Relaxed structures from a DFT study of N on O's site in amorphous In-Ga-Zn oxide (In:Ga:Zn = 4:2:3)

They can include metastable forms and reference structures, such as a clean host or a free molecule. Learned potentials proposed many of the starting structures, and made any amorphous part.

A periodic cell (Ga16In32NO95Zn24, charge +1), relaxed in r2SCAN:
168
Lattice="12.9624 0 0 0 12.9624 0 0 0 12.9624" pbc="T T T"
Ga 0.826 9.087 0.035
O 4.298 2.306 0.054
In 1.037 5.657 0.328
O 2.377 10.069 0.264
Zn 4.581 4.248 0.605
Zn 5.114 11.833 0.58
Zn 1.545 11.855 0.608
Zn 2.622 1.659 0.679
O 9.524 12.253 0.703
O 12.63 11.983 0.752
O 9.689 5.118 0.929
Ga 9.614 1.085 1.028
In 6.293 1.77 1.028
O 3.157 12.713 1.091
O 12.845 4.089 1.202
O 4.093 7.403 1.329
O 12.492 9.062 1.288
Zn 5.958 6.691 1.43
In 9.712 7.32 1.351
O 7.602 7.622 1.434
In 11.037 10.738 1.4
O 11.259 1.673 1.493
In 7.499 9.659 1.48
O 6.274 3.718 1.564
Zn 3.506 9.259 1.721
O 1.054 1.8 1.767
O 5.264 10.164 1.816
Zn 11.152 4.743 2.021
O 5.586 0.099 2.136
O 8.209 1.289 2.239
O 1.194 6.36 2.221
O 9.595 9.41 2.155
In 12.648 0.272 2.546
O 3.832 4.405 2.531
O 11.204 6.748 2.708
Ga 0.349 3.191 2.976
In 3.139 6.433 2.961
In 0.09 7.947 3.013
Zn 7.308 12.678 3.024
In 3.448 12.706 3.112
O 2.275 8.758 3.159
O 11.17 11.916 3.184
Ga 6.116 4.197 3.323
O 5.955 6.038 3.302
O 7.551 10.797 3.276
O 11.733 4.018 3.717
O 1.348 12.15 3.75
Ga 3.388 3.192 3.871
Zn 8.57 1.978 4.041
In 5.661 10.257 4.02
O 12.885 1.687 4.13
O 1.687 3.843 4.125
O 7.752 3.756 4.054
Zn 9.085 9.742 4.076
O 3.276 1.383 4.33
Zn 1.79 10.245 4.347
Zn 11.245 5.827 4.437
O 12.652 9.494 4.401
O 3.854 11.159 4.429
Ga 6.664 7.126 4.572
O 8.271 8.03 4.631
O 5.086 3.299 4.652
O 7.321 0.539 4.85
O 5.304 8.351 4.771
O 2.957 6.352 5.016
O 12.932 6.685 5.017
In 11.739 11.318 5.075
Zn 11.512 2.54 5.201
In 1.304 0.615 5.445
O 9.657 2.249 5.606
In 1.285 5.209 5.647
O 9.682 10.852 5.606
In 5.697 1.589 5.679
O 9.919 5.561 5.759
O 6.371 10.928 5.921
In 8.203 4.268 5.955
In 3.601 8.069 6.002
Zn 7.998 11.957 5.978
O 12.338 0.022 6.157
O 6.973 6.137 6.169
O 1.904 9.3 6.195
In 12.944 8.377 6.265
Zn 4.161 11.425 6.412
O 12.567 3.779 6.508
In 8.971 7.299 6.509
O 2.33 12.164 6.846
O 1.947 1.972 6.909
O 4.867 0.253 7.018
O 6.953 2.708 7.006
O 10.926 7.901 7.033
O 12.368 10.313 7.016
Zn 10.988 4.591 7.221
Zn 6.436 9.537 7.212
O 4.388 9.675 7.328
O 8.385 9.143 7.506
O 1.904 4.757 7.591
O 4.36 6.799 7.598
In 10.352 9.929 7.573
In 8.954 1.825 7.653
O 9.219 3.94 7.749
Ga 0.891 3.186 7.776
Zn 3.151 0.815 7.87
O 7.829 12.83 7.922
Ga 6.308 6.461 7.96
In 1.252 10.789 7.952
Zn 11.785 12.9 8.002
O 0.338 7.674 8.287
O 10.754 1.488 8.507
O 8.219 6.526 8.478
O 6.211 8.236 8.742
O 10.403 11.639 8.656
Zn 5.939 12.946 8.673
Ga 6.475 3.137 8.806
O 5.787 4.842 8.772
In 3.59 5.16 8.751
Ga 11.539 7.307 8.819
O 11.042 5.511 8.943
In 4.117 8.507 9.087
O 0.182 12.181 9.248
O 5.487 1.731 9.332
Ga 8.769 11.989 9.289
O 0.323 2.657 9.404
Zn 9.053 4.97 9.376
O 2.264 9.671 9.508
O 8.074 2.581 9.646
In 8.327 8.382 9.569
O 10.446 8.71 9.55
O 3.067 0.527 9.728
O 3.42 3.56 10.036
Zn 11.395 2.249 10.076
O 3.114 6.834 10.074
In 1.158 7.796 10.233
O 8.131 10.496 10.174
In 1.151 0.91 10.32
O 5.571 11.728 10.359
Zn 11.995 5.152 10.629
O 12.162 7.147 10.701
O 8.902 12.948 10.872
In 4.501 1.327 11.108
Ga 8.06 1.609 11.187
O 8.519 4.996 11.204
O 4.39 9.026 11.215
In 6.306 9.917 11.211
In 2.995 10.833 11.178
Ga 2.225 3.888 11.316
O 0.784 5.013 11.302
O 7.274 8.082 11.315
In 12.32 11.719 11.312
O 12.13 0.909 11.372
Ga 11.144 8.729 11.366
O 12.928 9.563 11.388
O 11.175 3.609 11.542
O 1.436 12.143 11.624
N 4.665 12.086 11.573
Zn 7.29 6.283 11.841
O 10.604 10.603 11.926
O 6.514 1.246 12.027
O 1.583 2.275 12.021
Ga 8.939 11.481 12.058
In 3.826 7.003 12.155
Ga 9.558 4.095 12.405
O 1.655 7.545 12.367
O 10 7.847 12.4
O 5.587 5.874 12.616
O 9.003 2.306 12.653
O 2.979 4.988 12.694
O 7.314 10.864 12.796
In 12.551 2.356 12.916

A periodic cell (Ga16In32NO95Zn24, charge +1), relaxed in HSE06:
168
Lattice="12.9624 0 0 0 12.9624 0 0 0 12.9624" pbc="T T T"
O 4.288 2.302 0.046
Ga 0.825 9.077 0.034
In 1.059 5.66 0.328
O 2.381 10.057 0.253
Zn 4.577 4.249 0.604
Zn 1.544 11.833 0.61
Zn 5.035 11.845 0.608
Zn 2.609 1.653 0.674
O 12.63 11.982 0.779
O 9.595 12.292 0.782
O 9.692 5.119 0.93
In 6.268 1.769 1.04
Ga 9.625 1.137 1.065
O 3.13 12.715 1.138
O 12.869 4.102 1.203
O 4.087 7.394 1.325
O 12.535 9.092 1.328
Zn 5.966 6.704 1.426
In 9.707 7.328 1.375
O 7.608 7.652 1.412
O 11.276 1.704 1.508
In 7.506 9.679 1.466
In 11.086 10.728 1.482
O 6.255 3.703 1.58
Zn 3.513 9.249 1.719
O 1.044 1.806 1.778
O 5.277 10.165 1.806
Zn 11.181 4.771 2.002
O 5.572 0.113 2.139
O 8.202 1.302 2.243
O 1.201 6.391 2.201
O 9.599 9.433 2.156
O 3.816 4.407 2.535
In 12.655 0.289 2.559
O 11.209 6.761 2.714
In 3.133 6.425 2.948
Ga 0.345 3.188 2.985
In 0.105 7.952 3.029
Zn 7.284 12.691 3.032
In 3.421 12.713 3.148
O 2.275 8.772 3.156
O 11.217 11.921 3.221
Ga 6.117 4.191 3.334
O 5.971 6.029 3.288
O 7.535 10.798 3.262
O 11.734 4.018 3.704
O 1.349 12.152 3.78
Ga 3.377 3.193 3.872
In 5.665 10.252 4.023
O 12.881 1.685 4.146
Zn 8.557 1.978 4.059
O 7.739 3.75 4.081
O 1.681 3.858 4.124
Zn 9.058 9.731 4.086
O 3.228 1.395 4.318
Zn 11.268 5.821 4.436
O 12.652 9.486 4.423
Zn 1.786 10.238 4.362
O 3.879 11.169 4.428
O 5.08 3.269 4.639
Ga 6.666 7.115 4.561
O 8.286 7.985 4.587
O 5.314 8.348 4.764
O 7.306 0.545 4.851
O 2.956 6.37 4.992
O 12.949 6.687 5.028
In 11.744 11.305 5.104
Zn 11.506 2.567 5.198
In 1.288 0.608 5.464
O 9.654 2.241 5.623
In 1.303 5.219 5.642
O 9.687 10.851 5.597
In 5.717 1.603 5.707
O 9.931 5.532 5.751
O 6.38 10.92 5.917
In 8.215 4.254 5.97
In 3.612 8.068 5.995
Zn 7.993 11.969 5.989
O 6.971 6.109 6.14
O 1.916 9.283 6.197
O 12.355 12.947 6.187
In 12.958 8.373 6.278
Zn 4.164 11.421 6.42
O 12.563 3.779 6.517
In 8.991 7.26 6.465
O 1.936 1.955 6.913
O 2.33 12.148 6.869
O 4.87 0.265 7.022
O 6.951 2.718 7.022
O 10.937 7.885 7.026
O 12.369 10.29 7.041
Zn 10.993 4.598 7.241
Zn 6.455 9.539 7.226
O 4.399 9.666 7.335
O 8.399 9.063 7.396
In 10.333 9.9 7.549
O 1.909 4.746 7.565
O 4.332 6.787 7.576
In 8.961 1.831 7.675
Ga 0.894 3.181 7.769
O 9.227 3.927 7.757
Zn 3.147 0.809 7.878
Ga 6.297 6.425 7.918
O 7.837 12.881 7.909
In 1.236 10.8 7.972
Zn 11.756 12.877 8.027
O 0.342 7.674 8.29
O 8.215 6.491 8.43
O 10.725 1.452 8.56
O 10.355 11.604 8.62
In 3.573 5.179 8.739
O 6.197 8.168 8.696
Zn 5.951 12.96 8.681
Ga 6.464 3.134 8.819
O 5.767 4.83 8.752
Ga 11.541 7.314 8.815
O 11.044 5.521 8.955
In 4.128 8.501 9.078
Ga 8.729 11.952 9.263
O 0.171 12.177 9.274
O 5.489 1.729 9.368
O 0.33 2.642 9.394
Zn 9.057 4.981 9.376
In 8.297 8.353 9.472
O 10.412 8.695 9.543
O 2.266 9.681 9.516
O 3.057 0.568 9.744
O 8.059 2.573 9.661
O 7.861 10.44 9.773
O 3.391 3.602 10.013
Zn 11.419 2.249 10.091
O 3.114 6.857 10.067
In 1.162 7.814 10.224
In 1.149 0.912 10.336
O 5.552 11.756 10.441
Zn 11.99 5.183 10.651
O 12.173 7.177 10.681
O 8.824 12.884 10.867
In 4.507 1.298 11.129
Ga 8.049 1.593 11.191
O 8.522 5.001 11.207
O 4.43 9.031 11.188
In 6.351 9.923 11.161
In 3.003 10.818 11.189
Ga 2.219 3.896 11.309
O 0.777 5.016 11.324
O 7.339 8.1 11.267
Ga 11.132 8.747 11.348
In 12.338 11.725 11.332
O 12.148 0.912 11.401
O 12.912 9.575 11.411
O 11.18 3.624 11.553
O 1.446 12.136 11.63
N 4.643 12.089 11.593
Zn 7.291 6.31 11.818
O 10.588 10.645 11.848
O 1.574 2.292 12.025
O 6.519 1.249 12.057
In 3.83 7.008 12.145
Ga 9.017 11.575 12.171
Ga 9.555 4.1 12.405
O 1.659 7.548 12.351
O 10.095 7.858 12.463
O 9.028 2.292 12.634
O 5.591 5.901 12.607
O 2.986 5.001 12.679
O 7.425 10.81 12.728
In 12.555 2.378 12.925

A periodic cell (Ga16In32NO95Zn24, net moment 1 μB), relaxed in r2SCAN:
168
Lattice="12.9624 0 0 0 12.9624 0 0 0 12.9624" pbc="T T T"
Ga 0.83 9.058 0.021
In 1.098 5.63 0.282
O 2.37 10.046 0.282
Zn 4.625 4.236 0.534
Zn 1.558 11.828 0.614
Zn 2.65 1.657 0.66
O 9.532 12.27 0.657
Zn 5.056 11.757 0.792
O 12.646 11.982 0.756
O 9.713 5.134 0.943
Ga 9.61 1.097 0.999
In 6.285 1.701 1.018
O 12.868 4.091 1.182
O 7.605 7.572 1.23
O 12.463 9.036 1.248
O 3.112 12.727 1.181
In 9.741 7.329 1.329
O 4.067 7.376 1.32
Zn 5.923 6.679 1.445
In 7.464 9.627 1.386
In 11.021 10.746 1.362
O 11.259 1.676 1.477
O 6.278 3.663 1.524
O 1.059 1.801 1.747
Zn 3.487 9.223 1.74
O 5.26 10.088 1.877
Zn 11.194 4.764 2.009
O 9.566 9.398 2.109
O 5.569 0.102 2.233
O 8.215 1.265 2.23
O 1.165 6.36 2.172
O 3.783 4.397 2.441
In 12.645 0.271 2.536
O 11.192 6.758 2.716
In 3.098 6.406 2.933
Ga 0.359 3.19 2.957
In 0.074 7.949 2.994
Zn 7.338 12.643 3.026
O 2.217 8.746 3.149
O 7.54 10.755 3.228
O 11.158 11.914 3.164
In 3.413 12.705 3.193
Ga 6.209 4.158 3.275
O 6.051 5.989 3.27
O 11.753 4.036 3.712
Ga 3.395 3.205 3.81
O 1.316 12.136 3.796
Zn 8.62 1.946 4.035
O 7.811 3.726 4.049
Zn 9.074 9.732 4.039
O 12.888 1.692 4.116
O 1.691 3.854 4.1
In 5.689 10.216 4.08
O 3.217 1.421 4.332
Zn 11.205 5.835 4.442
O 12.596 9.479 4.386
Zn 1.765 10.226 4.359
O 3.85 11.113 4.426
O 5.116 3.275 4.549
Ga 6.632 7.112 4.58
O 8.226 8.048 4.642
O 5.212 8.269 4.605
O 7.373 0.521 4.836
O 2.931 6.32 4.981
O 12.905 6.681 5.006
In 11.731 11.316 5.062
Zn 11.531 2.555 5.198
In 1.287 0.628 5.468
In 5.739 1.595 5.614
O 9.684 2.264 5.602
In 1.249 5.199 5.628
O 9.688 10.817 5.588
O 9.891 5.609 5.776
In 8.202 4.289 5.956
In 3.583 8.038 5.959
O 6.381 10.927 5.951
Zn 8.03 11.927 5.969
O 12.315 0.032 6.148
O 6.96 6.129 6.166
O 1.854 9.27 6.17
In 12.896 8.369 6.257
Zn 4.139 11.398 6.406
O 12.549 3.776 6.521
In 8.91 7.363 6.546
O 2.324 12.157 6.846
O 4.835 0.286 6.899
O 1.933 1.947 6.962
O 6.954 2.699 6.985
O 10.885 7.917 7.046
O 12.355 10.319 7.004
Zn 10.972 4.623 7.226
O 4.323 9.6 7.213
O 4.351 6.768 7.548
In 8.982 1.854 7.638
O 1.869 4.773 7.567
O 8.359 9.228 7.597
Zn 6.369 9.853 7.58
In 10.345 9.945 7.604
Ga 0.89 3.194 7.793
O 9.209 3.961 7.752
O 7.967 12.869 7.848
Zn 3.181 0.789 7.884
In 1.25 10.764 7.93
Ga 6.289 6.447 7.962
Zn 11.812 12.915 8.008
O 0.297 7.674 8.284
O 10.775 1.507 8.51
O 8.216 6.553 8.487
Zn 5.977 12.797 8.466
O 5.773 4.788 8.723
In 3.581 5.171 8.702
O 10.48 11.64 8.706
Ga 6.436 3.073 8.792
Ga 11.506 7.307 8.836
O 6.184 8.165 8.755
O 11.027 5.51 8.958
In 4.129 8.54 9.051
O 5.74 11.036 9.188
O 0.222 12.188 9.244
O 5.594 1.553 9.321
Ga 8.835 12.055 9.283
O 0.343 2.641 9.421
Zn 8.993 4.978 9.403
O 2.248 9.659 9.48
In 8.279 8.423 9.618
O 10.426 8.706 9.572
O 3.12 0.427 9.747
O 8.062 2.674 9.677
O 3.374 3.52 9.9
O 3.119 6.84 10.032
Zn 11.415 2.241 10.091
In 1.163 7.781 10.21
In 1.201 0.896 10.32
O 8.276 10.606 10.299
Zn 11.992 5.151 10.634
O 12.165 7.142 10.719
O 8.996 0.069 10.856
In 4.614 1.108 11.112
In 6.221 10.178 11.079
Ga 8.086 1.642 11.179
Ga 2.252 3.858 11.242
O 4.371 9.034 11.19
In 3.014 10.789 11.152
O 0.798 4.981 11.269
O 8.528 5.14 11.255
O 7.192 8.297 11.343
In 12.346 11.708 11.3
O 12.171 0.898 11.373
Ga 11.142 8.73 11.37
O 12.944 9.553 11.371
O 11.166 3.61 11.546
O 1.478 12.119 11.627
N 4.62 11.986 11.888
O 6.589 1.115 12.037
O 1.612 2.269 12.008
Zn 7.424 6.546 12.021
O 10.645 10.595 11.973
Ga 8.941 11.48 12.006
In 3.885 7.021 12.102
O 1.68 7.53 12.34
Ga 9.543 4.144 12.398
O 9.954 7.837 12.359
O 3.032 4.965 12.602
O 5.637 5.907 12.599
O 8.977 2.36 12.667
O 7.277 10.938 12.782
In 12.572 2.355 12.908
O 4.342 2.245 12.953

A periodic cell (Ga16In32NO95Zn24, net moment 1 μB), relaxed in HSE06:
168
Lattice="12.9624 0 0 0 12.9624 0 0 0 12.9624" pbc="T T T"
Ga 0.838 9.05 0.024
In 1.093 5.629 0.285
O 2.381 10.032 0.271
Zn 4.598 4.222 0.559
Zn 1.56 11.806 0.609
O 9.524 12.256 0.646
Zn 2.63 1.634 0.654
Zn 5.018 11.764 0.811
O 12.649 11.983 0.757
O 9.7 5.141 0.929
Ga 9.603 1.084 0.988
In 6.268 1.705 1.018
O 12.862 4.096 1.178
O 3.089 12.724 1.218
In 9.704 7.343 1.33
O 4.062 7.366 1.326
O 7.593 7.636 1.326
O 12.492 9.067 1.264
Zn 5.938 6.698 1.446
In 7.463 9.672 1.411
In 11.028 10.752 1.359
O 11.254 1.658 1.456
O 6.247 3.647 1.551
O 1.031 1.807 1.745
Zn 3.495 9.216 1.746
O 5.257 10.103 1.895
Zn 11.2 4.803 1.987
O 9.57 9.425 2.102
O 5.561 0.122 2.226
O 8.216 1.265 2.221
O 1.157 6.383 2.157
In 12.638 0.277 2.532
O 3.783 4.409 2.479
O 11.176 6.778 2.706
In 3.077 6.41 2.929
Ga 0.337 3.188 2.958
In 0.065 7.959 2.99
Zn 7.313 12.663 3.034
O 2.209 8.748 3.14
O 7.528 10.77 3.245
O 11.186 11.902 3.16
In 3.387 12.703 3.216
Ga 6.165 4.157 3.297
O 6.059 5.986 3.277
O 11.733 4.041 3.694
Ga 3.364 3.202 3.825
O 1.307 12.128 3.811
Zn 8.607 1.957 4.032
Zn 9.069 9.726 4.035
O 12.866 1.688 4.114
O 7.76 3.713 4.083
O 1.667 3.873 4.093
In 5.689 10.216 4.095
O 3.137 1.425 4.301
Zn 11.212 5.843 4.432
O 12.599 9.467 4.4
Zn 1.76 10.213 4.365
O 3.866 11.127 4.429
O 5.086 3.235 4.559
Ga 6.643 7.11 4.579
O 5.231 8.277 4.629
O 8.235 8.041 4.655
O 7.371 0.528 4.843
O 2.925 6.34 4.972
O 12.91 6.68 5.015
In 11.737 11.303 5.055
Zn 11.52 2.587 5.186
In 1.266 0.619 5.465
In 5.775 1.608 5.646
O 9.677 2.271 5.604
In 1.259 5.21 5.625
O 9.704 10.811 5.58
O 9.891 5.612 5.768
In 8.213 4.293 5.959
In 3.596 8.037 5.965
O 6.386 10.923 5.956
Zn 8.034 11.925 5.972
O 12.327 12.954 6.149
O 6.967 6.126 6.166
O 1.87 9.253 6.167
In 12.916 8.366 6.26
Zn 4.134 11.397 6.412
O 12.552 3.789 6.521
In 8.922 7.359 6.541
O 4.838 0.299 6.895
O 1.912 1.933 6.945
O 2.321 12.148 6.862
O 6.965 2.713 6.998
O 10.897 7.912 7.044
O 12.374 10.3 7.014
Zn 10.978 4.643 7.224
O 4.323 9.593 7.226
O 1.894 4.756 7.543
In 8.99 1.86 7.643
O 4.35 6.768 7.553
O 8.379 9.214 7.586
Zn 6.372 9.854 7.588
In 10.359 9.933 7.582
O 9.22 3.957 7.743
Ga 0.894 3.192 7.778
O 7.969 12.878 7.848
Zn 3.174 0.794 7.873
In 1.244 10.774 7.946
Ga 6.292 6.444 7.953
Zn 11.805 12.906 8.009
O 0.318 7.672 8.279
O 10.762 1.491 8.524
O 8.222 6.552 8.471
Zn 5.98 12.803 8.47
O 5.775 4.793 8.725
In 3.576 5.189 8.704
O 6.188 8.158 8.749
O 10.455 11.63 8.657
Ga 6.44 3.077 8.8
Ga 11.53 7.313 8.831
O 11.039 5.523 8.958
In 4.139 8.541 9.053
O 5.771 11.036 9.209
O 5.596 1.562 9.33
Ga 8.83 12.04 9.271
O 0.214 12.184 9.26
O 0.355 2.63 9.404
Zn 9.019 4.986 9.383
O 2.263 9.671 9.488
In 8.316 8.412 9.585
O 10.447 8.7 9.568
O 3.113 0.492 9.748
O 8.061 2.653 9.666
O 3.375 3.572 9.917
O 3.123 6.862 10.036
Zn 11.439 2.233 10.09
In 1.175 7.806 10.204
In 1.199 0.895 10.326
O 8.302 10.578 10.283
Zn 11.998 5.165 10.642
O 12.195 7.154 10.699
O 8.959 0.046 10.847
In 6.269 10.11 11.049
In 4.614 1.123 11.111
Ga 8.082 1.633 11.173
O 8.527 5.094 11.231
O 4.4 9.032 11.188
In 3.031 10.773 11.171
Ga 2.247 3.859 11.255
O 0.793 4.972 11.294
O 7.245 8.237 11.303
In 12.371 11.713 11.322
O 12.188 0.898 11.383
Ga 11.163 8.74 11.364
O 12.959 9.555 11.38
O 11.169 3.616 11.545
O 1.496 12.11 11.622
Zn 7.34 6.451 11.895
N 4.585 12.022 11.902
O 6.58 1.152 12.042
O 1.598 2.274 12.01
O 10.665 10.608 11.955
Ga 8.95 11.463 11.993
In 3.861 7.016 12.114
O 1.681 7.526 12.334
Ga 9.548 4.133 12.398
O 10.035 7.831 12.388
O 8.991 2.346 12.649
O 3.019 4.971 12.619
O 5.612 5.913 12.605
O 7.284 10.89 12.745
O 4.323 2.241 12.95
In 12.567 2.359 12.912

A periodic cell (Ga16In32NO95Zn24, charge -1), relaxed in r2SCAN:
168
Lattice="12.9624 0 0 0 12.9624 0 0 0 12.9624" pbc="T T T"
Ga 0.817 9.042 0.024
In 1.128 5.623 0.275
O 2.344 10.033 0.316
Zn 4.639 4.213 0.497
Zn 1.553 11.82 0.629
O 9.622 12.317 0.633
Zn 2.657 1.651 0.651
Zn 4.959 11.754 0.765
O 12.644 11.985 0.782
Ga 9.625 1.129 1.008
In 6.265 1.675 1.033
O 9.723 5.149 0.955
O 12.878 4.105 1.185
O 7.611 7.565 1.226
O 3.075 12.74 1.23
In 9.753 7.341 1.337
O 4.062 7.363 1.315
O 12.45 9.03 1.253
Zn 5.92 6.674 1.432
In 7.462 9.622 1.378
In 11.02 10.757 1.382
O 11.268 1.718 1.504
O 6.276 3.647 1.517
Zn 3.481 9.209 1.744
O 1.061 1.814 1.751
O 5.246 10.079 1.883
Zn 11.208 4.774 2.013
O 9.578 9.396 2.125
O 5.545 0.081 2.246
O 8.213 1.253 2.231
O 1.17 6.365 2.164
O 3.765 4.382 2.408
In 12.649 0.283 2.545
O 11.198 6.763 2.726
In 3.103 6.392 2.925
Ga 0.359 3.192 2.956
In 0.081 7.953 3
Zn 7.322 12.628 3.018
O 2.212 8.744 3.164
O 7.54 10.744 3.225
O 11.155 11.935 3.182
In 3.409 12.708 3.224
Ga 6.226 4.156 3.261
O 6.053 5.984 3.261
O 11.761 4.043 3.72
Ga 3.399 3.207 3.795
O 1.302 12.143 3.831
Zn 8.615 1.935 4.036
O 7.824 3.726 4.042
Zn 9.065 9.727 4.048
O 12.896 1.698 4.128
O 1.696 3.854 4.094
In 5.671 10.209 4.057
O 3.235 1.432 4.356
Zn 11.198 5.84 4.449
O 12.582 9.484 4.39
Zn 1.769 10.23 4.374
O 3.831 11.102 4.439
O 5.123 3.29 4.534
Ga 6.629 7.106 4.579
O 8.227 8.035 4.645
O 5.208 8.259 4.599
O 7.358 0.527 4.826
O 2.925 6.31 4.97
O 12.899 6.688 5.007
In 11.731 11.327 5.073
Zn 11.529 2.547 5.207
In 1.284 0.632 5.494
In 5.724 1.602 5.605
O 9.677 2.266 5.604
In 1.233 5.195 5.612
O 9.684 10.822 5.588
O 9.888 5.604 5.781
O 6.374 10.928 5.91
In 8.196 4.281 5.957
In 3.574 8.029 5.953
Zn 8.02 11.931 5.959
O 12.303 0.052 6.161
O 6.958 6.113 6.16
O 1.845 9.265 6.173
In 12.888 8.378 6.261
Zn 4.14 11.391 6.42
O 12.54 3.762 6.527
In 8.903 7.355 6.558
O 4.824 0.294 6.888
O 2.32 12.158 6.862
O 1.943 1.953 6.977
O 6.937 2.699 6.992
O 10.88 7.921 7.043
O 12.352 10.332 7.01
Zn 10.968 4.615 7.234
O 4.312 9.582 7.197
O 4.352 6.752 7.52
Zn 6.375 9.841 7.536
In 8.975 1.863 7.648
O 1.834 4.796 7.551
O 8.357 9.225 7.581
In 10.337 9.948 7.607
Ga 0.894 3.2 7.805
O 9.199 3.967 7.757
O 7.983 12.886 7.826
Zn 3.189 0.794 7.909
Ga 6.281 6.427 7.957
In 1.245 10.772 7.954
Zn 11.805 12.931 8.022
O 0.279 7.696 8.289
Zn 5.984 12.786 8.44
O 10.772 1.528 8.517
O 8.21 6.56 8.493
O 5.759 4.774 8.727
In 3.556 5.192 8.675
O 6.178 8.14 8.725
O 10.47 11.651 8.692
Ga 6.409 3.053 8.811
Ga 11.491 7.315 8.84
O 11.024 5.514 8.957
In 4.142 8.563 9.062
O 5.821 11.005 9.064
O 5.602 1.516 9.347
Ga 8.826 12.071 9.278
O 0.21 12.201 9.256
O 0.341 2.629 9.424
Zn 8.978 4.99 9.411
O 2.246 9.68 9.493
In 8.22 8.47 9.62
O 10.398 8.705 9.573
O 8.05 2.693 9.69
O 3.123 0.4 9.762
O 3.299 3.522 9.811
O 3.095 6.843 10
Zn 11.419 2.245 10.104
In 1.163 7.813 10.207
In 1.215 0.894 10.338
O 8.277 10.64 10.303
Zn 11.995 5.163 10.634
O 12.16 7.149 10.715
O 9.03 0.094 10.845
In 4.692 0.893 11.15
In 6.183 10.338 11.103
Ga 8.112 1.657 11.191
Ga 2.255 3.848 11.211
O 4.35 8.983 11.183
In 3.037 10.796 11.208
O 0.791 4.962 11.278
O 8.529 5.181 11.266
In 12.348 11.716 11.316
O 12.171 0.911 11.39
O 7.145 8.375 11.351
Ga 11.128 8.734 11.365
O 12.941 9.546 11.372
O 11.164 3.629 11.547
O 1.459 12.116 11.646
N 4.756 11.816 11.824
O 1.613 2.277 12.012
Zn 7.441 6.626 12.027
O 10.66 10.591 11.971
Ga 8.975 11.501 12.011
O 6.647 1.098 12.072
In 3.903 7.029 12.072
O 1.676 7.522 12.335
Ga 9.544 4.176 12.399
O 9.943 7.838 12.361
O 3.055 4.955 12.561
O 5.653 5.911 12.587
O 9 2.389 12.673
O 7.387 10.952 12.829
O 4.36 2.198 12.933
In 12.576 2.372 12.913
